Relaxed structures from a DFT study of the etch step (*O)3Ge(OH) + HF(g) + H2O(g) → (*O)3GeF + H2O(g) + H2O(g) (HF replacing OH, with H2O as the proton's relay; Ge in place of the reacting Si atom) on α-cristobalite SiO2(101) with 4.9 single silanols per nm²

They can include metastable forms, forms that only their symmetry keeps from distorting, and reference structures, such as a clean host or a free molecule. Many lattices were held, and may come from another functional. Learned potentials proposed many of the starting structures, and made any amorphous part.

A slab (1 F, 1 Ge, 15 H, 63 O and 31 Si atoms), relaxed in r2SCAN+rVV10 with the first 40 atoms held:
111
Lattice="12.8567 0 0 -2.0524 12.6918 0 0 0 25" pbc="T T F"
H 7.08 2.814 6
H 3.353 5.987 6
H -0.375 9.16 6
H 8.755 12.333 6
H 1.73 0.184 6.474
H 10.859 3.357 6.474
H 7.132 6.53 6.474
H 3.405 9.703 6.474
O 5.86 1.102 7.332
O 2.133 4.275 7.332
O 11.262 7.448 7.332
O 7.535 10.621 7.332
Si 6.589 2.542 7.355
Si 2.862 5.715 7.355
Si -0.866 8.888 7.355
Si 8.264 12.061 7.355
Si 2.254 0.295 7.843
O 9.267 0.518 7.774
Si 11.383 3.467 7.843
O 5.539 3.691 7.774
Si 7.656 6.64 7.843
O 1.812 6.864 7.774
Si 3.929 9.813 7.843
O 10.941 10.037 7.774
O 0 2.816 7.898
O 9.129 5.989 7.898
O 5.402 9.162 7.898
O 1.675 12.335 7.898
Si 5.232 0.017 8.345
O 2.383 1.84 8.29
Si 1.505 3.19 8.345
O 11.512 5.013 8.29
Si 10.634 6.363 8.345
O 7.785 8.186 8.29
Si 6.907 9.536 8.345
O 4.058 11.358 8.29
O 7.806 2.577 8.414
O 4.078 5.75 8.414
O 0.351 8.923 8.414
O 9.481 12.096 8.414
Si 10.777 11.238 8.85
Si 9.107 1.72 8.852
O 10.409 2.675 8.865
Si 5.378 4.891 8.854
O 6.68 5.848 8.864
Si 1.649 8.065 8.853
O 2.954 9.02 8.867
O -0.772 12.189 8.867
O 5.256 0.626 9.842
O 1.545 3.857 9.812
O 10.666 7.025 9.814
O 6.911 10.16 9.834
O 5.196 4.298 10.346
O 10.544 10.668 10.342
O 8.931 1.149 10.357
O 1.437 7.5 10.352
O 0.154 2.155 11.215
O 9.153 5.404 11.202
Si 9.979 6.797 11.249
Si 4.546 0.422 11.274
Si 0.883 3.6 11.254
O 5.511 8.475 11.293
Si 6.258 9.909 11.287
O 1.725 11.688 11.286
O 3.508 1.633 11.542
O -0.172 4.777 11.584
O 8.985 8.021 11.584
O 5.187 11.09 11.595
Si 9.473 1.426 11.863
Si 5.681 4.493 11.882
Si 1.925 7.677 11.887
Si 11.06 10.859 11.864
O -0.34 10.184 12.027
O 10.932 0.788 12.097
O 7.164 3.894 12.114
O 3.396 7.054 12.082
O 9.604 3.004 12.175
O -1.619 12.42 12.244
Si 8.698 4.334 12.337
O 5.775 6.053 12.273
O 2.032 9.237 12.309
Si 12.485 1.124 12.356
O 2.04 3.654 12.387
O 11.137 6.773 12.38
Si 4.934 7.427 12.4
O 7.425 9.987 12.405
Si 1.182 10.607 12.363
O 5.647 0.53 12.465
Si 3.334 2.74 12.72
Si -0.406 5.899 12.733
O 4.642 3.682 12.823
O 0.874 6.884 12.832
Si 8.745 9.115 12.758
O 10.013 10.118 12.85
Ge 5.051 12.338 12.79
O 8.449 0.722 12.901
O -0.138 1.81 13.816
O 8.921 5.007 13.805
O 1.342 11.338 13.813
O 5.039 8.053 13.886
H 0.774 1.777 14.145
O 2.96 1.998 14.123
H 9.827 4.962 14.147
O -0.768 5.171 14.145
H 5.912 8.25 14.244
O 8.426 8.373 14.166
H 3.404 1.162 14.311
H -0.388 4.299 14.307
H 8.715 7.458 14.27
F 4.875 11.636 14.337
H 1.482 10.782 14.583

A slab (1 F, 1 Ge, 15 H, 63 O and 31 Si atoms), relaxed in r2SCAN+rVV10 with the first 40 atoms held:
111
Lattice="12.8567 0 0 -2.0524 12.6918 0 0 0 25" pbc="T T F"
H 7.08 2.814 6
H 3.353 5.987 6
H -0.375 9.16 6
H 8.755 12.333 6
H 1.73 0.184 6.474
H 10.859 3.357 6.474
H 7.132 6.53 6.474
H 3.405 9.703 6.474
O 5.86 1.102 7.332
O 2.133 4.275 7.332
O 11.262 7.448 7.332
O 7.535 10.621 7.332
Si 6.589 2.542 7.355
Si 2.862 5.715 7.355
Si -0.866 8.888 7.355
Si 8.264 12.061 7.355
Si 2.254 0.295 7.843
O 9.267 0.518 7.774
Si 11.383 3.467 7.843
O 5.539 3.691 7.774
Si 7.656 6.64 7.843
O 1.812 6.864 7.774
Si 3.929 9.813 7.843
O 10.941 10.037 7.774
O 0 2.816 7.898
O 9.129 5.989 7.898
O 5.402 9.162 7.898
O 1.675 12.335 7.898
Si 5.232 0.017 8.345
O 2.383 1.84 8.29
Si 1.505 3.19 8.345
O 11.512 5.013 8.29
Si 10.634 6.363 8.345
O 7.785 8.186 8.29
Si 6.907 9.536 8.345
O 4.058 11.358 8.29
O 7.806 2.577 8.414
O 4.078 5.75 8.414
O 0.351 8.923 8.414
O 9.481 12.096 8.414
Si 10.778 11.239 8.846
Si 9.107 1.718 8.853
O 10.408 2.674 8.865
Si 5.377 4.892 8.854
O 6.68 5.848 8.865
Si 1.649 8.066 8.851
O 2.955 9.02 8.868
O -0.771 12.189 8.866
O 5.263 0.622 9.845
O 1.555 3.862 9.809
O 10.639 7.017 9.822
O 6.938 10.154 9.834
O 5.181 4.308 10.348
O 10.551 10.663 10.334
O 8.932 1.132 10.354
O 1.43 7.506 10.351
O 0.16 2.156 11.195
Si 0.892 3.598 11.249
Si 4.57 0.405 11.283
O 9.171 5.402 11.265
Si 9.987 6.8 11.282
O 5.518 8.458 11.272
Si 6.287 9.883 11.28
O 1.771 11.661 11.297
O 3.523 1.602 11.565
O -0.159 4.773 11.586
O 8.998 8.025 11.641
O 5.196 11.053 11.574
Si 11.084 10.866 11.846
Si 9.489 1.403 11.856
Si 5.685 4.475 11.881
Si 1.936 7.663 11.88
O 3.413 7.04 12.039
O -0.322 10.17 12
O 10.953 0.766 12.075
O 7.163 3.859 12.07
O 9.606 2.978 12.168
O -1.575 12.428 12.212
Si 12.503 1.117 12.335
O 5.779 6.029 12.306
O 2.052 9.219 12.33
O 2.051 3.636 12.38
Si 8.69 4.301 12.359
O 11.175 6.781 12.38
Si 4.95 7.407 12.376
O 7.428 9.956 12.417
Si 1.193 10.589 12.362
O 5.679 0.506 12.471
Si 3.34 2.724 12.727
Si -0.386 5.889 12.742
O 4.651 3.661 12.826
O 0.905 6.866 12.837
Si 8.784 9.141 12.806
O 10.037 10.161 12.847
Ge 5.081 12.303 12.768
O 8.481 0.675 12.902
O -0.13 1.8 13.797
O 1.331 11.33 13.81
O 8.814 4.895 13.858
O 5.186 7.994 13.873
H 0.78 1.774 14.132
O 2.961 1.996 14.136
H 4.907 8.89 14.086
H 9.7 5.073 14.2
O -0.729 5.163 14.154
H 3.412 1.167 14.334
H -0.414 4.261 14.284
O 8.665 8.5 14.28
F 4.903 11.509 14.281
H 7.9 7.948 14.468
H 1.19 10.801 14.6

A slab (1 F, 1 Ge, 15 H, 63 O and 31 Si atoms), relaxed in r2SCAN+rVV10 with the first 40 atoms held:
111
Lattice="12.8567 0 0 -2.0524 12.6918 0 0 0 25" pbc="T T F"
H 7.08 2.814 6
H 3.353 5.987 6
H -0.375 9.16 6
H 8.755 12.333 6
H 1.73 0.184 6.474
H 10.859 3.357 6.474
H 7.132 6.53 6.474
H 3.405 9.703 6.474
O 5.86 1.102 7.332
O 2.133 4.275 7.332
O 11.262 7.448 7.332
O 7.535 10.621 7.332
Si 6.589 2.542 7.355
Si 2.862 5.715 7.355
Si -0.866 8.888 7.355
Si 8.264 12.061 7.355
Si 2.254 0.295 7.843
O 9.267 0.518 7.774
Si 11.383 3.467 7.843
O 5.539 3.691 7.774
Si 7.656 6.64 7.843
O 1.812 6.864 7.774
Si 3.929 9.813 7.843
O 10.941 10.037 7.774
O 0 2.816 7.898
O 9.129 5.989 7.898
O 5.402 9.162 7.898
O 1.675 12.335 7.898
Si 5.232 0.017 8.345
O 2.383 1.84 8.29
Si 1.505 3.19 8.345
O 11.512 5.013 8.29
Si 10.634 6.363 8.345
O 7.785 8.186 8.29
Si 6.907 9.536 8.345
O 4.058 11.358 8.29
O 7.806 2.577 8.414
O 4.078 5.75 8.414
O 0.351 8.923 8.414
O 9.481 12.096 8.414
Si 9.107 1.72 8.852
O 10.409 2.676 8.865
Si 5.378 4.891 8.854
O 6.68 5.848 8.864
Si 1.649 8.065 8.853
O 2.954 9.02 8.867
Si 10.778 11.238 8.85
O -0.772 12.189 8.866
O 5.256 0.627 9.842
O 1.544 3.857 9.812
O 10.665 7.025 9.814
O 6.911 10.161 9.833
O 5.197 4.298 10.346
O 10.548 10.668 10.343
O 8.932 1.148 10.357
O 1.439 7.499 10.352
O 0.147 2.161 11.217
O 9.148 5.41 11.205
Si 9.976 6.801 11.25
Si 4.542 0.426 11.272
Si 0.88 3.604 11.254
O 5.506 8.48 11.293
Si 6.255 9.913 11.286
O 1.717 11.694 11.284
O 3.508 1.639 11.539
O -0.172 4.785 11.581
O 8.984 8.028 11.582
O 5.186 11.096 11.591
Si 9.471 1.429 11.863
Si 5.679 4.496 11.883
Si 1.925 7.68 11.886
Si 11.059 10.863 11.866
O -0.341 10.191 12.037
O 10.929 0.79 12.103
O 7.161 3.897 12.119
O 3.395 7.057 12.087
O 9.602 3.007 12.17
O -1.621 12.425 12.243
Si 8.697 4.337 12.339
O 5.774 6.057 12.27
O 2.034 9.242 12.303
Si 12.482 1.128 12.359
O 2.035 3.656 12.388
O 11.133 6.778 12.381
Si 4.934 7.431 12.401
O 7.421 9.992 12.404
Si 1.183 10.611 12.365
O 5.643 0.532 12.465
Si 3.331 2.744 12.719
Si -0.407 5.904 12.732
O 4.638 3.688 12.823
O 0.871 6.891 12.832
Si 8.742 9.121 12.757
O 10.01 10.124 12.85
Ge 5.049 12.342 12.787
O 8.444 0.728 12.902
O -0.139 1.812 13.819
O 8.925 5.005 13.808
O 1.353 11.335 13.817
O 5.044 8.055 13.887
H 0.773 1.777 14.147
O 2.959 1.998 14.12
H 9.832 4.96 14.146
O -0.771 5.176 14.144
H 5.92 8.25 14.241
O 8.417 8.378 14.164
H 3.405 1.164 14.309
H -0.382 4.309 14.311
H 8.723 7.47 14.278
F 4.871 11.636 14.333
H 1.573 10.781 14.57

A slab (1 F, 1 Ge, 15 H, 63 O and 31 Si atoms), relaxed in r2SCAN+rVV10 with the first 40 atoms held:
111
Lattice="12.8567 0 0 -2.0524 12.6918 0 0 0 25" pbc="T T F"
H 7.08 2.814 6
H 3.353 5.987 6
H -0.375 9.16 6
H 8.755 12.333 6
H 1.73 0.184 6.474
H 10.859 3.357 6.474
H 7.132 6.53 6.474
H 3.405 9.703 6.474
O 5.86 1.102 7.332
O 2.133 4.275 7.332
O 11.262 7.448 7.332
O 7.535 10.621 7.332
Si 6.589 2.542 7.355
Si 2.862 5.715 7.355
Si -0.866 8.888 7.355
Si 8.264 12.061 7.355
Si 2.254 0.294 7.843
O 9.266 0.518 7.774
Si 11.383 3.467 7.843
O 5.539 3.691 7.774
Si 7.656 6.64 7.843
O 1.812 6.864 7.774
Si 3.929 9.813 7.843
O 10.942 10.037 7.774
O 0 2.816 7.898
O 9.129 5.989 7.898
O 5.402 9.162 7.898
O 1.675 12.335 7.898
Si 5.232 0.017 8.345
O 2.383 1.84 8.29
Si 1.505 3.19 8.345
O 11.512 5.013 8.29
Si 10.634 6.363 8.345
O 7.785 8.186 8.29
Si 6.907 9.536 8.345
O 4.058 11.358 8.29
O 7.806 2.577 8.414
O 4.078 5.75 8.414
O 0.351 8.923 8.414
O 9.48 12.096 8.414
Si 9.107 1.72 8.852
O 10.409 2.675 8.866
Si 5.378 4.892 8.854
O 6.679 5.849 8.865
Si 1.65 8.066 8.854
O 2.954 9.021 8.868
Si 10.778 11.238 8.851
O -0.772 12.19 8.867
O 5.257 0.628 9.841
O 1.544 3.857 9.812
O 10.664 7.026 9.814
O 6.912 10.161 9.833
O 5.198 4.3 10.347
O 10.549 10.668 10.343
O 8.932 1.147 10.357
O 1.442 7.5 10.353
O 0.141 2.168 11.22
O 9.143 5.417 11.209
Si 9.974 6.806 11.25
Si 4.541 0.428 11.271
Si 0.878 3.609 11.254
O 5.507 8.484 11.297
Si 6.255 9.917 11.286
O 1.715 11.697 11.281
O 3.508 1.643 11.535
O -0.169 4.794 11.58
O 8.986 8.037 11.582
O 5.186 11.101 11.586
Si 9.471 1.433 11.862
Si 5.679 4.499 11.884
Si 1.926 7.684 11.888
Si 11.06 10.868 11.866
O -0.34 10.197 12.042
O 10.927 0.792 12.107
O 7.161 3.899 12.122
O 3.395 7.061 12.094
O 9.602 3.012 12.164
O -1.621 12.431 12.237
Si 8.696 4.34 12.34
O 5.773 6.059 12.271
O 2.037 9.246 12.301
Si 12.48 1.132 12.36
O 2.035 3.658 12.388
O 11.132 6.783 12.381
Si 4.935 7.434 12.404
O 7.421 10 12.404
Si 1.185 10.615 12.366
O 5.641 0.533 12.464
Si 3.331 2.745 12.717
Si -0.408 5.911 12.732
O 4.637 3.69 12.823
O 0.87 6.898 12.834
Si 8.742 9.129 12.757
Ge 5.05 12.347 12.784
O 8.442 0.736 12.902
O 10.01 10.131 12.852
O -0.139 1.809 13.823
O 8.926 5.001 13.811
O 1.357 11.332 13.821
O 5.048 8.058 13.891
H 0.774 1.775 14.149
O 2.96 1.997 14.117
H 9.835 4.961 14.146
O -0.775 5.182 14.143
H 5.926 8.258 14.238
O 8.411 8.386 14.162
H 3.401 1.158 14.302
H -0.374 4.323 14.322
H 8.73 7.485 14.286
F 4.867 11.636 14.328
H 1.678 10.791 14.548

A slab (1 F, 1 Ge, 15 H, 63 O and 31 Si atoms), relaxed in r2SCAN+rVV10 with the first 40 atoms held:
111
Lattice="12.8567 0 0 -2.0524 12.6918 0 0 0 25" pbc="T T F"
H 7.08 2.814 6
H 3.353 5.987 6
H -0.375 9.16 6
H 8.755 12.333 6
H 1.73 0.184 6.474
H 10.859 3.357 6.474
H 7.132 6.53 6.474
H 3.405 9.703 6.474
O 5.86 1.102 7.332
O 2.133 4.275 7.332
O 11.262 7.448 7.332
O 7.535 10.621 7.332
Si 6.589 2.542 7.355
Si 2.862 5.715 7.355
Si -0.866 8.888 7.355
Si 8.264 12.061 7.355
Si 2.254 0.295 7.843
O 9.267 0.518 7.774
Si 11.383 3.467 7.843
O 5.539 3.691 7.774
Si 7.656 6.64 7.843
O 1.812 6.864 7.774
Si 3.929 9.813 7.843
O 10.941 10.037 7.774
O 0 2.816 7.898
O 9.129 5.989 7.898
O 5.402 9.162 7.898
O 1.675 12.335 7.898
Si 5.232 0.017 8.345
O 2.383 1.84 8.29
Si 1.505 3.19 8.345
O 11.512 5.013 8.29
Si 10.634 6.363 8.345
O 7.785 8.186 8.29
Si 6.907 9.536 8.345
O 4.058 11.358 8.29
O 7.806 2.577 8.414
O 4.078 5.75 8.414
O 0.351 8.923 8.414
O 9.481 12.096 8.414
Si 9.107 1.719 8.851
O 10.409 2.675 8.865
Si 5.379 4.892 8.854
O 6.68 5.849 8.864
Si 1.65 8.066 8.853
O 2.955 9.02 8.868
Si 10.778 11.238 8.85
O -0.772 12.19 8.866
O 5.256 0.629 9.841
O 1.544 3.857 9.812
O 10.664 7.024 9.815
O 6.91 10.162 9.833
O 5.197 4.299 10.347
O 10.554 10.669 10.344
O 8.929 1.144 10.356
O 1.439 7.5 10.351
O 0.138 2.169 11.217
O 9.144 5.415 11.213
Si 4.538 0.426 11.268
Si 0.877 3.608 11.253
Si 9.975 6.804 11.252
O 5.509 8.478 11.291
Si 6.254 9.914 11.285
O 1.713 11.694 11.274
O 3.503 1.638 11.536
O -0.17 4.794 11.578
O 8.987 8.035 11.583
O 5.181 11.094 11.592
Si 9.467 1.427 11.86
Si 5.678 4.496 11.884
Si 1.926 7.682 11.885
Si 11.061 10.87 11.868
O 10.925 0.787 12.103
O 7.16 3.897 12.122
O 3.396 7.058 12.085
O -0.339 10.202 12.051
O 9.599 3.006 12.163
O -1.621 12.434 12.239
Si 8.696 4.336 12.341
O 5.773 6.056 12.274
O 2.04 9.245 12.298
Si 12.476 1.133 12.358
O 2.033 3.657 12.387
O 11.134 6.783 12.382
Si 4.934 7.432 12.4
O 7.42 9.997 12.403
Si 1.188 10.614 12.366
O 5.637 0.531 12.463
Si 3.328 2.742 12.717
Si -0.407 5.909 12.732
O 4.635 3.686 12.821
O 0.871 6.897 12.832
Si 8.742 9.129 12.757
Ge 5.044 12.343 12.785
O 8.44 0.728 12.9
O 10.009 10.133 12.85
O -0.146 1.816 13.818
O 8.928 4.992 13.814
O 1.366 11.326 13.823
O 5.043 8.064 13.884
H 0.765 1.777 14.149
O 2.956 1.995 14.118
H 9.838 4.952 14.146
O -0.771 5.177 14.141
H 5.92 8.252 14.238
O 8.41 8.39 14.164
H 3.392 1.154 14.3
H -0.377 4.313 14.312
H 8.751 7.499 14.302
F 4.85 11.637 14.331
H 1.798 10.818 14.515
